Relaxed crystal structures

Ga4SnO8 (C2/m), relaxed in r2SCANh:
{"group": "C2/m", "cell": {"a": 12.098, "b": 3.083, "c": 9.561, "beta": 123.44}, "sites": [["Ga", "4i", 0.2395, 0, 0.6335], ["Ga", "4i", 0.4648, 0, 0.2933], ["Sn", "2a", 0, 0, 0], ["O", "4i", 0.1037, 0, 0.6825], ["O", "4i", 0.1719, 0, 0.2277], ["O", "4i", 0.3544, 0, 0.5402], ["O", "4i", 0.4378, 0, 0.0839]]}

PdGa20Sn4O40 (C2/m), relaxed in r2SCANh:
{"group": "C2/m", "cell": {"a": 12.099, "b": 15.365, "c": 9.54, "beta": 123.5}, "sites": [["Pd", "2a", 0, 0, 0], ["Sn", "4g", 0, 0.1981, 0], ["Sn", "4g", 0, 0.3994, 0], ["Ga", "4i", 0.2393, 0, 0.6323], ["Ga", "8j", 0.2387, 0.1998, 0.6328], ["Ga", "8j", 0.2407, 0.4, 0.6362], ["Ga", "4i", 0.4654, 0, 0.294], ["Ga", "8j", 0.4649, 0.2005, 0.293], ["Ga", "8j", 0.4653, 0.4014, 0.2911], ["O", "4i", 0.1042, 0, 0.6822], ["O", "8j", 0.1043, 0.1988, 0.6856], ["O", "8j", 0.1038, 0.3998, 0.6832], ["O", "4i", 0.1687, 0, 0.225], ["O", "8j", 0.1717, 0.2002, 0.2275], ["O", "8j", 0.1712, 0.4, 0.2287], ["O", "4i", 0.3533, 0, 0.5367], ["O", "8j", 0.3545, 0.2005, 0.5393], ["O", "8j", 0.3544, 0.4, 0.5407], ["O", "4i", 0.4381, 0, 0.084], ["O", "8j", 0.4373, 0.2012, 0.083], ["O", "8j", 0.4372, 0.4037, 0.0797]]}

Ga19Sn5IrO40 (Cm), relaxed in r2SCANh:
{"group": "Cm", "cell": {"a": 12.125, "b": 15.461, "c": 9.588, "beta": 123.7}, "sites": [["Ir", "2a", 0.2347, 0, 0.6222], ["Ga", "4b", 0.2387, 0.2024, 0.6329], ["Ga", "4b", 0.2393, 0.4005, 0.6332], ["Ga", "2a", 0.7615, 0, 0.3676], ["Ga", "4b", 0.7614, 0.1995, 0.3672], ["Ga", "4b", 0.7613, 0.3988, 0.3641], ["Ga", "2a", 0.4646, 0, 0.2918], ["Ga", "4b", 0.4645, 0.2002, 0.2926], ["Ga", "4b", 0.4642, 0.3999, 0.2927], ["Ga", "2a", 0.5371, 0, 0.7088], ["Ga", "4b", 0.5352, 0.1997, 0.7076], ["Ga", "4b", 0.5363, 0.399, 0.7099], ["Sn", "2a", 0, 0, 0.0004], ["Sn", "4b", -0.0003, 0.2002, 0.0003], ["Sn", "4b", -0.0007, 0.4, -0.0005], ["O", "2a", 0.1054, 0, 0.6955], ["O", "4b", 0.1026, 0.2007, 0.6822], ["O", "4b", 0.104, 0.4, 0.6832], ["O", "2a", 0.8996, 0, 0.3216], ["O", "4b", 0.8963, 0.1999, 0.3168], ["O", "4b", 0.8963, 0.4, 0.3155], ["O", "2a", 0.1716, 0, 0.2289], ["O", "4b", 0.1724, 0.2009, 0.2274], ["O", "4b", 0.1725, 0.4004, 0.2277], ["O", "2a", 0.8279, 0, 0.7724], ["O", "4b", 0.8279, 0.1989, 0.7723], ["O", "4b", 0.826, 0.396, 0.7734], ["O", "2a", 0.3565, 0, 0.537], ["O", "4b", 0.3549, 0.2007, 0.5393], ["O", "4b", 0.3547, 0.4, 0.5408], ["O", "2a", 0.6456, 0, 0.4597], ["O", "4b", 0.6456, 0.1993, 0.4595], ["O", "4b", 0.6467, 0.3959, 0.4584], ["O", "2a", 0.4378, 0, 0.083], ["O", "4b", 0.4383, 0.2002, 0.0843], ["O", "4b", 0.438, 0.4001, 0.0844], ["O", "2a", 0.5604, 0, 0.9153], ["O", "4b", 0.5618, 0.2, 0.9165], ["O", "4b", 0.5619, 0.3995, 0.9183]]}

Ga20Sn4TeO40 (C2/m), relaxed in r2SCANh:
{"group": "C2/m", "cell": {"a": 12.083, "b": 15.483, "c": 9.598, "beta": 123.26}, "sites": [["Te", "2a", 0, 0, 0], ["Sn", "4g", 0, 0.2024, 0], ["Sn", "4g", 0, 0.4007, 0], ["Ga", "4i", 0.2404, 0, 0.636], ["Ga", "8j", 0.2406, 0.2, 0.6352], ["Ga", "8j", 0.2373, 0.399, 0.6286], ["Ga", "4i", 0.4633, 0, 0.2919], ["Ga", "8j", 0.4646, 0.1996, 0.2931], ["Ga", "8j", 0.4657, 0.3989, 0.2968], ["O", "4i", 0.1026, 0, 0.6828], ["O", "8j", 0.1027, 0.2011, 0.6795], ["O", "8j", 0.1035, 0.4, 0.6817], ["O", "4i", 0.1764, 0, 0.2375], ["O", "8j", 0.1718, 0.2, 0.2285], ["O", "8j", 0.1724, 0.4, 0.2261], ["O", "4i", 0.3561, 0, 0.5451], ["O", "8j", 0.3543, 0.1994, 0.5412], ["O", "8j", 0.3538, 0.3997, 0.5377], ["O", "4i", 0.4373, 0, 0.0836], ["O", "8j", 0.4382, 0.1986, 0.0847], ["O", "8j", 0.4357, 0.3944, 0.0866]]}

AuGa19Sn5O40 (Cm), relaxed in r2SCANh:
{"group": "Cm", "cell": {"a": 12.173, "b": 15.497, "c": 9.602, "beta": 123.64}, "sites": [["Au", "2a", 0.2365, 0, 0.6288], ["Ga", "4b", 0.2376, 0.2039, 0.6315], ["Ga", "4b", 0.2392, 0.4006, 0.6333], ["Ga", "2a", 0.7636, 0, 0.3696], ["Ga", "4b", 0.7616, 0.1999, 0.3668], ["Ga", "4b", 0.761, 0.3985, 0.3627], ["Ga", "2a", 0.4651, 0, 0.2921], ["Ga", "4b", 0.4651, 0.2002, 0.2941], ["Ga", "4b", 0.4635, 0.3991, 0.2915], ["Ga", "2a", 0.5384, 0, 0.7069], ["Ga", "4b", 0.5346, 0.1997, 0.7076], ["Ga", "4b", 0.5334, 0.3978, 0.7104], ["Sn", "2a", -0.001, 0, 0.0004], ["Sn", "4b", -0.0003, 0.2003, 0.0007], ["Sn", "4b", 0.0032, 0.3994, 0.0027], ["O", "2a", 0.0996, 0, 0.6991], ["O", "4b", 0.1017, 0.2006, 0.6817], ["O", "4b", 0.1047, 0.3995, 0.6838], ["O", "2a", 0.9031, 0, 0.325], ["O", "4b", 0.896, 0.2003, 0.3167], ["O", "4b", 0.8957, 0.4001, 0.3135], ["O", "2a", 0.1698, 0, 0.2294], ["O", "4b", 0.1736, 0.2011, 0.226], ["O", "4b", 0.1758, 0.4008, 0.2284], ["O", "2a", 0.8276, 0, 0.7722], ["O", "4b", 0.8284, 0.1984, 0.7723], ["O", "4b", 0.8303, 0.3897, 0.7801], ["O", "2a", 0.3605, 0, 0.5312], ["O", "4b", 0.3552, 0.201, 0.5391], ["O", "4b", 0.3537, 0.3997, 0.5404], ["O", "2a", 0.6456, 0, 0.4595], ["O", "4b", 0.6459, 0.1984, 0.4596], ["O", "4b", 0.6448, 0.3901, 0.4528], ["O", "2a", 0.4414, 0, 0.0846], ["O", "4b", 0.4422, 0.2002, 0.0881], ["O", "4b", 0.4372, 0.3999, 0.0836], ["O", "2a", 0.5569, 0, 0.9109], ["O", "4b", 0.5638, 0.2006, 0.9178], ["O", "4b", 0.5609, 0.3993, 0.9193]]}

Ga19Sn5SbO40 (Cm), relaxed in r2SCANh:
{"group": "Cm", "cell": {"a": 12.23, "b": 15.517, "c": 9.649, "beta": 124.04}, "sites": [["Sb", "2a", 0.2286, 0, 0.6319], ["Ga", "4b", 0.2368, 0.2048, 0.6275], ["Ga", "4b", 0.2378, 0.4008, 0.6313], ["Ga", "2a", 0.7675, 0, 0.3726], ["Ga", "4b", 0.763, 0.1999, 0.3669], ["Ga", "4b", 0.7597, 0.3972, 0.3609], ["Ga", "2a", 0.4647, 0, 0.2909], ["Ga", "4b", 0.4644, 0.1993, 0.2935], ["Ga", "4b", 0.4637, 0.3974, 0.2911], ["Ga", "2a", 0.5381, 0, 0.7048], ["Ga", "4b", 0.5371, 0.2005, 0.7086], ["Ga", "4b", 0.5331, 0.3971, 0.7177], ["Sn", "2a", -0.0038, 0, 0.0016], ["Sn", "4b", -0.0019, 0.2012, 0.0017], ["Sn", "4b", 0.0073, 0.3997, 0.0046], ["O", "2a", 0.1098, 0, 0.733], ["O", "4b", 0.1054, 0.1989, 0.687], ["O", "4b", 0.1052, 0.3992, 0.6841], ["O", "2a", 0.9111, 0, 0.3332], ["O", "4b", 0.896, 0.2015, 0.317], ["O", "4b", 0.894, 0.4007, 0.3116], ["O", "2a", 0.1664, 0, 0.2326], ["O", "4b", 0.1759, 0.2029, 0.2219], ["O", "4b", 0.1805, 0.4016, 0.2292], ["O", "2a", 0.8265, 0, 0.771], ["O", "4b", 0.8271, 0.1993, 0.7711], ["O", "4b", 0.8317, 0.3952, 0.7765], ["O", "2a", 0.3599, 0, 0.5336], ["O", "4b", 0.3576, 0.2027, 0.5403], ["O", "4b", 0.3557, 0.4005, 0.5425], ["O", "2a", 0.6457, 0, 0.4579], ["O", "4b", 0.6459, 0.195, 0.458], ["O", "4b", 0.6426, 0.3772, 0.4415], ["O", "2a", 0.4445, 0, 0.0851], ["O", "4b", 0.4429, 0.1982, 0.088], ["O", "4b", 0.4338, 0.3991, 0.0819], ["O", "2a", 0.5583, 0, 0.9105], ["O", "4b", 0.5614, 0.2004, 0.9157], ["O", "4b", 0.5586, 0.3984, 0.924]]}

Ga20Sn5O39Te (Cm), relaxed in r2SCANh:
{"group": "Cm", "cell": {"a": 12.11, "b": 15.462, "c": 9.678, "beta": 123.38}, "sites": [["Te", "2a", 0.3317, 0, 0.031], ["Ga", "2a", 0.2382, 0, 0.6241], ["Ga", "4b", 0.2389, 0.2023, 0.6309], ["Ga", "4b", 0.2417, 0.4002, 0.6396], ["Ga", "2a", 0.7586, 0, 0.3664], ["Ga", "4b", 0.7594, 0.1994, 0.3664], ["Ga", "4b", 0.7592, 0.3983, 0.3679], ["Ga", "2a", 0.4707, 0, 0.3346], ["Ga", "4b", 0.4653, 0.2015, 0.2945], ["Ga", "4b", 0.4624, 0.4009, 0.2893], ["Ga", "2a", 0.5353, 0, 0.7128], ["Ga", "4b", 0.5331, 0.2002, 0.7052], ["Ga", "4b", 0.5321, 0.3999, 0.7014], ["Sn", "2a", 0.0025, 0, 0.0009], ["Sn", "4b", 0.0008, 0.1987, 0.0003], ["Sn", "4b", -0.0017, 0.3973, -0.0042], ["O", "2a", 0.0983, 0, 0.6701], ["O", "4b", 0.1035, 0.1999, 0.6819], ["O", "4b", 0.1069, 0.4002, 0.6918], ["O", "2a", 0.8916, 0, 0.312], ["O", "4b", 0.8946, 0.1982, 0.3157], ["O", "4b", 0.9091, 0.3937, 0.3518], ["O", "2a", 0.1772, 0, 0.2261], ["O", "4b", 0.1734, 0.2001, 0.2262], ["O", "4b", 0.1664, 0.4011, 0.2284], ["O", "2a", 0.8309, 0, 0.7761], ["O", "4b", 0.8285, 0.1993, 0.7738], ["O", "4b", 0.8307, 0.3978, 0.7572], ["O", "2a", 0.3558, 0, 0.5388], ["O", "4b", 0.3529, 0.2044, 0.5402], ["O", "4b", 0.352, 0.4009, 0.5383], ["O", "2a", 0.6505, 0, 0.4725], ["O", "4b", 0.6459, 0.2006, 0.4609], ["O", "4b", 0.6432, 0.4009, 0.4533], ["O", "4b", 0.4398, 0.2045, 0.0872], ["O", "4b", 0.4405, 0.4013, 0.0846], ["O", "2a", 0.5647, 0, 0.9209], ["O", "4b", 0.5616, 0.2014, 0.9153], ["O", "4b", 0.5595, 0.4001, 0.9105]]}

Ga23Sn6IrO48 (Cm), relaxed in r2SCANh:
{"group": "Cm", "cell": {"a": 12.123, "b": 9.272, "c": 19.169, "beta": 123.67}, "sites": [["Ir", "2a", 0.2342, 0, 0.3108], ["Ga", "4b", 0.2387, 0.3364, 0.3164], ["Ga", "2a", 0.2394, 0, 0.8167], ["Ga", "4b", 0.2392, 0.3332, 0.8167], ["Ga", "2a", 0.7639, 0, 0.1844], ["Ga", "4b", 0.762, 0.3315, 0.182], ["Ga", "2a", 0.7594, 0, 0.6832], ["Ga", "4b", 0.7598, 0.333, 0.6833], ["Ga", "2a", 0.4654, 0, 0.1458], ["Ga", "4b", 0.4649, 0.333, 0.1458], ["Ga", "2a", 0.4634, 0, 0.6467], ["Ga", "4b", 0.4638, 0.3336, 0.6469], ["Ga", "2a", 0.5357, 0, 0.3548], ["Ga", "4b", 0.5365, 0.332, 0.3554], ["Ga", "2a", 0.5354, 0, 0.8531], ["Ga", "4b", 0.5353, 0.3334, 0.8533], ["Sn", "2a", 0.0004, 0, -0.0003], ["Sn", "4b", 0.0009, 0.3336, -0.0004], ["Sn", "2a", 0.0001, 0, 0.5006], ["Sn", "4b", -0.0026, 0.3334, 0.5002], ["O", "2a", 0.1065, 0, 0.3486], ["O", "4b", 0.1024, 0.3344, 0.3411], ["O", "2a", 0.1038, 0, 0.8414], ["O", "4b", 0.1037, 0.3332, 0.8413], ["O", "2a", 0.9005, 0, 0.1601], ["O", "4b", 0.8965, 0.3336, 0.1573], ["O", "2a", 0.8955, 0, 0.6592], ["O", "4b", 0.8957, 0.3331, 0.659], ["O", "2a", 0.1718, 0, 0.114], ["O", "4b", 0.174, 0.3348, 0.1133], ["O", "2a", 0.1722, 0, 0.6144], ["O", "4b", 0.1705, 0.3336, 0.6141], ["O", "2a", 0.8283, 0, 0.3864], ["O", "4b", 0.825, 0.3271, 0.3867], ["O", "2a", 0.8278, 0, 0.8861], ["O", "4b", 0.8281, 0.3333, 0.8861], ["O", "2a", 0.3556, 0, 0.268], ["O", "4b", 0.356, 0.3341, 0.2699], ["O", "2a", 0.3542, 0, 0.7703], ["O", "4b", 0.354, 0.3334, 0.7703], ["O", "2a", 0.6462, 0, 0.2296], ["O", "4b", 0.647, 0.3262, 0.2289], ["O", "2a", 0.6448, 0, 0.73], ["O", "4b", 0.6452, 0.3335, 0.7301], ["O", "2a", 0.4392, 0, 0.0416], ["O", "4b", 0.4392, 0.3329, 0.0418], ["O", "2a", 0.4359, 0, 0.542], ["O", "4b", 0.4373, 0.3343, 0.5426], ["O", "2a", 0.5587, 0, 0.458], ["O", "4b", 0.5613, 0.3321, 0.4594], ["O", "2a", 0.5624, 0, 0.9576], ["O", "4b", 0.5625, 0.3335, 0.9579]]}

Ga23Sn6IrO48 (P1), relaxed in r2SCANh:
{"group": "P1", "cell": {"a": 7.636, "b": 9.257, "c": 19.147, "alpha": 90.01, "beta": 115.94, "gamma": 52.7}, "sites": [["Ir", "1a", 0.0019, 0.6668, 0.5016], ["Sn", "1a", 0.4748, 0.7635, 0.3172], ["Sn", "1a", 0.0026, -0.0033, 0.5022], ["Sn", "1a", 0.0078, 0.3314, 0.5039], ["Sn", "1a", -0.0002, 0.0003, -0.0018], ["Sn", "1a", -0.0018, 0.3348, -0.002], ["Sn", "1a", -0.0021, 0.6677, -0.002], ["Ga", "1a", 0.4776, 0.0995, 0.3182], ["Ga", "1a", 0.4742, 0.4253, 0.3169], ["Ga", "1a", 0.4787, 0.7606, 0.8157], ["Ga", "1a", 0.4789, 0.0943, 0.8158], ["Ga", "1a", 0.4793, 0.4272, 0.8156], ["Ga", "1a", 0.517, 0.2417, 0.1823], ["Ga", "1a", 0.5177, 0.5729, 0.18], ["Ga", "1a", 0.5171, 0.9106, 0.18], ["Ga", "1a", 0.5222, 0.2406, 0.6822], ["Ga", "1a", 0.5194, 0.5727, 0.6811], ["Ga", "1a", 0.528, 0.9025, 0.6844], ["Ga", "1a", 0.928, 0.5363, 0.1455], ["Ga", "1a", 0.9211, 0.8731, 0.1438], ["Ga", "1a", 0.9205, 0.2067, 0.1433], ["Ga", "1a", 0.9339, 0.5343, 0.6462], ["Ga", "1a", 0.9348, 0.8651, 0.6467], ["Ga", "1a", 0.9323, 0.2007, 0.6479], ["Ga", "1a", 0.0757, 0.4632, 0.356], ["Ga", "1a", 0.0567, 0.8011, 0.3553], ["Ga", "1a", 0.0584, 0.1411, 0.3539], ["Ga", "1a", 0.0705, 0.465, 0.852], ["Ga", "1a", 0.0713, 0.7978, 0.8525], ["Ga", "1a", 0.0711, 0.1314, 0.8525], ["O", "1a", 0.1873, 0.9059, 0.341], ["O", "1a", 0.198, 0.2344, 0.3389], ["O", "1a", 0.1983, 0.5691, 0.3391], ["O", "1a", 0.2117, 0.8944, 0.8424], ["O", "1a", 0.2115, 0.2278, 0.8423], ["O", "1a", 0.212, 0.5609, 0.8422], ["O", "1a", 0.7916, 0.1046, 0.1588], ["O", "1a", 0.7893, 0.4391, 0.1569], ["O", "1a", 0.7897, 0.772, 0.1572], ["O", "1a", 0.8001, 0.0992, 0.6606], ["O", "1a", 0.7993, 0.4349, 0.6602], ["O", "1a", 0.8005, 0.7665, 0.6607], ["O", "1a", 0.3427, 0.829, 0.1136], ["O", "1a", 0.3417, 0.1637, 0.1124], ["O", "1a", 0.3418, 0.4952, 0.1127], ["O", "1a", 0.3498, 0.8266, 0.6146], ["O", "1a", 0.3528, 0.1564, 0.6154], ["O", "1a", 0.348, 0.4923, 0.615], ["O", "1a", 0.6531, 0.1747, 0.3866], ["O", "1a", 0.6527, 0.5, 0.388], ["O", "1a", 0.6511, 0.8489, 0.3867], ["O", "1a", 0.6576, 0.1715, 0.8862], ["O", "1a", 0.6567, 0.5052, 0.8861], ["O", "1a", 0.6559, 0.8389, 0.8861], ["O", "1a", 0.7114, 0.6441, 0.269], ["O", "1a", 0.6999, 0.9828, 0.2684], ["O", "1a", 0.7004, 0.3184, 0.2688], ["O", "1a", 0.711, 0.6453, 0.7706], ["O", "1a", 0.7119, 0.977, 0.771], ["O", "1a", 0.712, 0.3108, 0.7707], ["O", "1a", 0.2877, 0.3567, 0.2294], ["O", "1a", 0.2841, 0.691, 0.2279], ["O", "1a", 0.2828, 0.0261, 0.2272], ["O", "1a", 0.2947, 0.3523, 0.7307], ["O", "1a", 0.2955, 0.6863, 0.7308], ["O", "1a", 0.2942, 0.0199, 0.7305], ["O", "1a", 0.8791, 0.5607, 0.0421], ["O", "1a", 0.8787, 0.8945, 0.0416], ["O", "1a", 0.8778, 0.2278, 0.0412], ["O", "1a", 0.8756, 0.562, 0.5415], ["O", "1a", 0.8787, 0.8946, 0.5426], ["O", "1a", 0.8807, 0.2266, 0.5435], ["O", "1a", 0.1132, 0.4424, 0.4568], ["O", "1a", 0.1237, 0.7727, 0.4597], ["O", "1a", 0.1177, 0.109, 0.458], ["O", "1a", 0.1249, 0.4379, 0.9574], ["O", "1a", 0.1265, 0.7701, 0.958], ["O", "1a", 0.1267, 0.1038, 0.958]]}
